Relaxed surfaces of Pd17Se2 (Amm2)

Miller indices refer to the conventional cell with roughly a = 4.0 Å, b = 4.0 Å, c = 39.3 Å. A slab's termination, or an adsorbate's site, needn't be the most stable one. Unless it was free, the lattice is the bulk crystal's, which may come from another functional.

A (1 1 11) slab (85 Pd and 10 Se atoms, net moment 22.4 μB), relaxed in r2SCAN with the first 19 atoms held:
95
Lattice="5.5917 0 0 1.3684 24.9626 0 0 0 23.7767" pbc="T T F"
Pd 4.207 13.562 11.545
Pd 1.411 13.594 11.57
Se 2.812 11.525 11.726
Pd 2.807 16.021 11.693
Pd 5.602 15.972 11.655
Pd 1.406 18.386 11.768
Pd 4.202 18.375 11.759
Pd 5.597 20.749 11.841
Pd 4.213 9.463 11.889
Pd 2.801 20.763 11.852
Pd 1.401 23.14 11.936
Pd 4.196 23.122 11.922
Pd 1.427 0.544 12.012
Pd 4.223 0.542 12.011
Se 2.817 7.399 12.049
Pd 2.823 2.902 12.081
Pd 5.619 2.952 12.121
Pd 1.422 5.329 12.205
Pd 4.218 5.364 12.232
Se 2.854 15.272 7.213
Pd 1.4 17.231 7.225
Pd 4.239 17.267 7.195
Pd 2.813 19.587 7.297
Pd 5.617 19.566 7.315
Se 2.957 10.728 7.439
Pd 1.424 21.912 7.373
Pd 4.207 21.909 7.374
Pd 2.848 1.631 7.548
Pd 2.815 24.248 7.463
Pd 5.609 24.248 7.467
Pd 5.647 1.64 7.56
Pd 1.468 3.984 7.63
Pd 4.259 3.992 7.635
Pd 2.88 6.325 7.759
Pd 5.677 6.382 7.779
Pd 1.498 8.771 7.824
Pd 4.267 8.766 7.963
Pd 3.257 13.005 8.364
Pd 1.447 15.242 9.298
Pd 4.252 15.404 9.318
Pd 1.55 11.226 9.488
Se 5.543 13.25 9.468
Pd 2.804 17.739 9.526
Pd 5.621 17.758 9.514
Pd 1.415 20.128 9.586
Pd 4.202 20.125 9.583
Pd 2.806 22.495 9.665
Pd 5.604 22.489 9.661
Pd 1.435 2.276 9.834
Pd 4.236 2.268 9.831
Pd 1.407 24.856 9.752
Pd 4.203 24.866 9.75
Pd 5.639 4.629 9.907
Pd 2.843 4.676 9.946
Se 5.734 9.211 9.863
Pd 1.46 7.11 10.051
Pd 4.297 7.072 10.084
Pd 1.455 11.815 13.727
Pd 4.291 11.851 13.69
Pd 2.83 14.248 13.83
Se 5.733 9.714 13.918
Pd 5.627 14.296 13.869
Pd 1.418 16.65 13.942
Pd 4.218 16.654 13.942
Pd 2.812 19.021 14.025
Pd 5.607 19.031 14.023
Pd 1.409 21.396 14.114
Pd 4.209 21.394 14.111
Pd 2.828 1.186 14.249
Pd 2.811 23.757 14.191
Pd 5.598 23.765 14.193
Pd 5.641 1.166 14.262
Se 5.556 5.676 14.309
Pd 1.558 7.703 14.284
Pd 4.269 3.521 14.456
Pd 1.464 3.684 14.478
Pd 3.271 5.921 15.403
Pd 4.26 10.16 15.813
Pd 1.492 10.152 15.958
Pd 5.668 12.542 15.996
Pd 2.874 12.601 16.016
Pd 1.454 14.938 16.146
Pd 4.245 14.936 16.14
Pd 2.833 17.295 16.226
Pd 5.628 17.283 16.215
Se 2.957 8.195 16.338
Pd 1.425 19.643 16.31
Pd 4.219 19.636 16.311
Pd 2.824 21.977 16.402
Pd 5.607 21.977 16.402
Pd 1.424 1.691 16.549
Pd 1.421 24.323 16.461
Pd 4.208 24.3 16.478
Pd 4.264 1.662 16.581
Se 2.872 3.654 16.561

A (102) slab (51 Pd and 6 Se atoms, net moment 11.2 μB), relaxed in r2SCAN with the first 21 atoms held:
57
Lattice="3.9577 0 0 1.9789 20.0568 0 0 0 26.6375" pbc="T T F"
Pd 3.958 3.003 11.412
Pd 3.958 12.773 11.36
Pd 1.979 4.875 11.788
Pd 1.979 14.722 11.752
Pd 3.958 6.744 12.164
Pd 1.979 17.724 12.355
Pd 1.979 8.625 12.542
Se 3.958 19.218 12.655
Pd 3.958 10.522 12.923
Pd 3.958 0.665 12.957
Pd 1.979 2.553 13.336
Pd 1.979 12.447 13.309
Pd 3.958 4.472 13.722
Pd 3.958 14.376 13.697
Se 1.979 15.838 13.991
Pd 1.979 6.372 14.104
Pd 3.958 8.259 14.483
Pd 1.979 0.237 14.886
Pd 1.979 10.13 14.858
Pd 3.958 11.995 15.233
Pd 3.958 2.225 15.285
Pd 1.979 2.151 7.151
Pd 3.958 3.937 7.586
Pd 1.979 5.703 7.971
Pd 3.958 7.547 8.346
Se 1.979 0.059 8.564
Pd 1.979 9.406 8.727
Pd 3.958 1.563 8.961
Pd 3.958 11.261 9.086
Pd 1.979 3.39 9.537
Pd 1.979 13.166 9.488
Pd 3.958 15.081 9.827
Pd 3.958 5.288 9.892
Pd 1.979 19.046 9.918
Se 1.979 16.536 9.953
Pd 1.979 7.158 10.253
Pd 3.958 9.033 10.637
Pd 1.979 0.953 10.954
Pd 1.979 10.916 11.009
Pd 1.979 4.093 15.635
Pd 1.979 13.998 15.689
Pd 3.958 5.97 16.006
Pd 1.979 7.843 16.393
Pd 1.979 16.915 16.357
Se 3.958 18.5 16.599
Pd 3.958 9.712 16.754
Pd 1.979 19.961 16.845
Pd 1.979 1.832 17.139
Pd 1.979 11.62 17.104
Pd 3.958 3.734 17.55
Pd 3.958 13.527 17.653
Pd 1.979 5.593 17.917
Se 1.979 14.926 18.014
Pd 3.958 7.46 18.296
Pd 1.979 9.311 18.675
Pd 3.958 11.089 19.038
Pd 1.979 12.868 19.461

A (117) slab (85 Pd and 10 Se atoms, net moment 21.5 μB), relaxed in r2SCAN with the first 35 atoms held:
95
Lattice="5.5917 0 0 1.3791 21.9643 0 0 0 26.422" pbc="T T F"
Pd 2.817 4.67 10.974
Pd 5.613 4.691 10.984
Pd 1.411 14.492 11.177
Pd 1.422 2.345 11.378
Pd 4.218 2.329 11.371
Se 5.608 12.502 11.749
Pd 0.027 0 11.773
Pd 4.202 21.951 11.766
Pd 5.602 19.576 12.146
Pd 2.807 19.632 12.174
Pd 1.417 10.544 12.336
Pd 4.213 10.505 12.316
Pd 1.411 17.229 12.539
Pd 4.207 17.193 12.522
Pd 5.613 8.102 12.682
Pd 2.817 8.16 12.711
Pd 1.422 5.776 13.086
Pd 4.218 5.779 13.087
Se 2.812 15.233 13.108
Pd 2.823 3.445 13.487
Pd 5.619 3.424 13.477
Pd 4.213 13.246 13.68
Pd 1.427 1.084 13.874
Pd 4.223 1.099 13.881
Se 2.817 11.256 14.252
Pd 1.411 20.706 14.269
Pd 4.207 20.718 14.276
Pd 2.812 18.331 14.649
Pd 5.608 18.386 14.677
Pd 1.422 9.26 14.819
Pd 4.218 9.299 14.839
Pd 1.417 15.947 15.025
Pd 4.213 15.984 15.043
Pd 2.823 6.857 15.185
Pd 5.619 6.914 15.214
Pd 1.438 0.242 7.274
Pd 4.241 0.226 7.254
Pd 4.317 12.735 7.295
Pd 1.456 12.762 7.336
Pd 4.262 19.908 7.536
Pd 1.382 19.886 7.57
Pd 2.882 10.472 7.782
Pd 5.681 10.453 7.76
Se 2.844 17.999 7.931
Pd 1.464 8.185 8.108
Pd 4.266 8.184 8.112
Pd 2.849 5.901 8.501
Pd 5.641 5.893 8.495
Pd 1.438 3.603 8.841
Pd 4.233 3.601 8.843
Se 2.911 13.74 9.009
Pd 2.831 1.325 9.27
Pd 5.629 1.331 9.266
Pd 3.119 16.07 9.696
Pd 2.801 20.904 9.709
Pd 5.619 20.916 9.7
Pd 1.488 11.805 9.874
Pd 4.257 11.783 9.851
Pd 1.433 18.402 9.991
Pd 4.233 18.569 9.986
Pd 2.836 9.327 10.222
Pd 5.644 9.391 10.244
Se 5.536 16.483 10.544
Pd 1.432 7.009 10.608
Pd 4.224 7.016 10.612
Pd 1.435 4.541 15.578
Pd 4.233 4.548 15.591
Se 5.654 13.964 15.636
Pd 2.837 2.206 15.959
Pd 5.632 2.215 15.955
Pd 1.422 12.046 16.318
Pd 2.819 21.837 16.344
Pd 5.615 21.825 16.335
Pd 1.429 19.465 16.726
Pd 4.213 19.458 16.722
Se 5.598 9.997 16.854
Pd 5.635 17.024 17.164
Pd 2.832 17.066 17.195
Pd 1.497 8.081 17.341
Pd 4.314 7.887 17.413
Pd 3.241 10.436 17.416
Pd 4.239 14.675 17.477
Pd 1.471 14.684 17.558
Pd 2.839 5.552 17.737
Pd 5.669 5.558 17.698
Pd 1.447 3.247 18.081
Pd 4.256 3.261 18.086
Se 2.918 12.787 18.219
Pd 5.644 0.952 18.449
Pd 2.854 0.962 18.454
Pd 2.837 20.636 18.826
Pd 5.629 20.642 18.824
Pd 1.438 18.329 19.127
Pd 4.245 18.337 19.129
Se 2.816 7.386 19.224

A (115) slab (68 Pd and 8 Se atoms, net moment 16.8 μB), relaxed in r2SCAN with the first 28 atoms held:
76
Lattice="5.5917 0 0 -1.4114 20.8693 0 0 0 24.2326" pbc="T T F"
Pd 0.021 10.025 10.426
Pd 2.817 10.086 10.447
Pd 0.027 1.873 10.495
Pd 2.823 1.859 10.49
Pd 4.213 15.252 10.8
Pd 1.422 7.765 11.106
Pd 4.218 7.768 11.107
Pd 2.812 20.416 11.152
Pd 0.016 20.475 11.173
Se 2.817 13.345 11.606
Pd 0.027 5.477 11.776
Pd 2.823 5.499 11.784
Pd 1.417 18.095 11.81
Pd 4.213 18.133 11.824
Pd 1.422 11.431 12.409
Pd 4.218 11.472 12.423
Pd 1.427 3.201 12.451
Pd 4.223 3.217 12.456
Se 0.021 16.22 12.627
Pd 0.032 0.923 13.124
Pd 2.828 0.936 13.129
Pd 0.027 9.15 13.082
Pd 2.823 9.089 13.06
Pd 1.422 14.316 13.434
Pd 1.427 6.831 13.741
Pd 4.223 6.829 13.74
Pd 0.021 19.48 13.786
Pd 2.817 19.538 13.807
Pd 1.517 13.114 7.165
Pd 4.254 13.152 7.206
Se 0.005 19.448 7.224
Pd 1.451 5.047 7.323
Pd 4.24 5.058 7.321
Pd 0.046 2.813 7.881
Pd 2.849 2.801 7.881
Pd 0.076 10.912 7.889
Pd 2.878 10.898 7.873
Pd 1.432 0.584 8.482
Pd 4.261 0.594 8.518
Pd 1.455 8.675 8.452
Pd 4.247 8.675 8.451
Se 0.122 14.32 8.76
Pd 0.042 6.473 9.14
Pd 2.839 6.473 9.135
Pd 1.497 19.192 9.086
Pd 4.259 19.013 9.168
Pd 0.377 16.701 9.368
Pd 1.449 12.44 9.806
Pd 4.279 12.457 9.82
Pd 1.439 4.161 9.855
Pd 4.224 4.158 9.856
Se 2.784 17.163 9.89
Se -0.001 12.4 14.345
Pd 0.04 4.54 14.377
Pd 2.831 4.533 14.379
Pd 1.481 17.109 14.414
Pd 4.242 17.126 14.427
Pd 3.183 12.868 14.86
Pd 1.445 2.225 15.099
Pd 4.243 2.221 15.092
Pd 4.308 10.376 15.148
Pd 1.48 10.55 15.064
Se 2.917 15.246 15.475
Pd 0.065 8.101 15.715
Pd 0.066 0.02 15.782
Pd 2.857 0.021 15.78
Pd 2.826 8.113 15.75
Pd 2.867 18.654 16.344
Pd 1.443 5.882 16.353
Pd 4.245 5.897 16.351
Pd 0.077 18.668 16.36
Pd 0.047 3.637 16.911
Pd 2.85 3.649 16.911
Se 2.82 10.118 17.01
Pd 1.453 16.414 17.027
Pd 4.309 16.452 17.069

A (113) slab (68 Pd and 8 Se atoms, net moment 17 μB), relaxed in r2SCAN with the first 30 atoms held:
76
Lattice="5.5917 0 0 1.3899 20.1062 0 0 0 24.9819" pbc="T T F"
Pd 1.406 15.406 10.695
Pd 4.202 15.364 10.686
Pd 2.807 9.378 10.839
Pd 5.602 9.401 10.844
Pd 1.411 3.417 10.997
Pd 4.207 3.478 11.01
Pd 4.202 18.358 11.324
Pd 5.602 13.127 11.638
Pd 2.807 13.191 11.652
Pd 1.411 7.227 11.809
Pd 4.207 7.21 11.806
Pd 2.812 1.242 11.962
Pd 5.608 1.203 11.954
Se 2.807 16.573 12.373
Pd 1.411 10.976 12.609
Pd 4.207 10.978 12.609
Pd 2.812 5.04 12.772
Pd 5.608 5.054 12.775
Se 5.602 19.557 13.009
Pd 1.411 14.78 13.42
Pd 4.207 14.823 13.429
Pd 2.812 8.818 13.578
Pd 5.608 8.795 13.573
Pd 4.213 2.834 13.731
Pd 1.417 2.895 13.744
Pd 1.411 17.775 14.059
Pd 2.812 12.544 14.373
Pd 5.608 12.607 14.386
Pd 1.417 6.627 14.54
Pd 4.213 6.644 14.544
Se 4.197 1.914 7.238
Pd 1.429 12.082 7.277
Pd 4.227 12.078 7.279
Pd 5.625 6.24 7.431
Pd 2.821 6.254 7.43
Pd 1.462 15.816 7.962
Pd 4.207 15.865 8.007
Pd 2.822 9.927 8.107
Pd 5.619 9.925 8.109
Pd 4.21 4.07 8.216
Pd 1.455 4.089 8.276
Pd 2.827 13.714 8.902
Pd 5.623 13.722 8.948
Pd 5.685 1.927 9.117
Pd 1.417 7.842 9.066
Pd 4.22 7.846 9.066
Pd 2.852 1.763 9.218
Se 5.667 17.149 9.445
Pd 5.95 19.601 9.705
Pd 1.423 11.549 9.904
Pd 4.204 11.549 9.907
Pd 2.816 5.646 10.064
Pd 5.611 5.629 10.055
Se 1.375 0.018 10.167
Pd 0.076 0.573 14.671
Pd 2.839 0.585 14.679
Se 5.591 15.984 15.232
Pd 1.426 10.356 15.338
Pd 4.234 10.372 15.34
Pd 2.838 4.45 15.537
Pd 5.629 4.448 15.537
Pd 3.181 16.525 15.643
Se 2.905 18.955 15.945
Pd 1.488 14.256 16.17
Pd 2.833 8.289 16.324
Pd 5.624 8.288 16.319
Pd 4.283 14.096 16.272
Pd 1.462 2.324 16.402
Pd 4.263 2.337 16.418
Pd 5.663 11.899 17.02
Pd 1.438 6.129 17.146
Pd 4.234 6.119 17.148
Pd 2.831 11.823 17.068
Pd 0.052 0.183 17.349
Pd 2.906 0.226 17.386
Se 2.803 13.909 18.164

A (013) slab (51 Pd and 6 Se atoms, net moment 11.7 μB), relaxed in r2SCAN with the first 24 atoms held:
57
Lattice="3.9501 0 0 0 20.5406 0 0 0 27.1227" pbc="T T F"
Pd 1.975 10.655 11.269
Pd 0 3.43 11.383
Pd 1.975 16.741 11.499
Pd 0 8.837 11.818
Pd 0 14.899 12.055
Pd 0 0.503 12.267
Pd 1.975 6.891 12.405
Pd 1.975 13.079 12.604
Pd 1.975 19.141 12.841
Pd 0 11.23 13.162
Pd 0 17.326 13.389
Se 0 2.544 13.718
Pd 1.975 9.347 13.731
Pd 1.975 15.488 13.944
Pd 1.975 1.114 14.149
Pd 0 7.505 14.287
Pd 0 13.628 14.505
Se 1.975 6.036 14.73
Pd 0 19.772 14.718
Pd 1.975 11.799 15.058
Pd 0 4.574 15.172
Pd 1.975 17.885 15.287
Pd 0 9.981 15.607
Pd 0 16.043 15.843
Pd 0 17.305 7.301
Pd 1.975 15.532 7.796
Pd 0 13.758 8.339
Pd 0 19.755 8.514
Pd 1.975 11.944 8.863
Pd 1.975 17.994 9.025
Pd 0 10.117 9.404
Pd 0 16.168 9.667
Se 0 1.298 9.867
Pd 1.975 8.262 10.002
Pd 1.975 14.325 10.202
Pd 1.975 20.467 10.342
Pd 0 6.385 10.482
Pd 0 12.482 10.743
Se 1.975 4.952 10.89
Pd 0 18.599 10.968
Pd 0 1.588 16.08
Pd 1.975 7.994 16.254
Pd 1.975 14.236 16.364
Pd 1.975 20.258 16.638
Pd 0 12.403 16.906
Pd 0 18.45 17.142
Pd 0 6.179 17.443
Pd 1.975 10.553 17.446
Se 0 3.703 17.639
Pd 1.975 2.36 17.656
Pd 1.975 16.624 17.693
Pd 0 8.806 18.193
Pd 0 14.789 18.251
Se 1.975 7.35 18.727
Pd 1.975 13.007 18.778
Pd 0 11.296 19.34
Pd 1.975 9.562 19.947
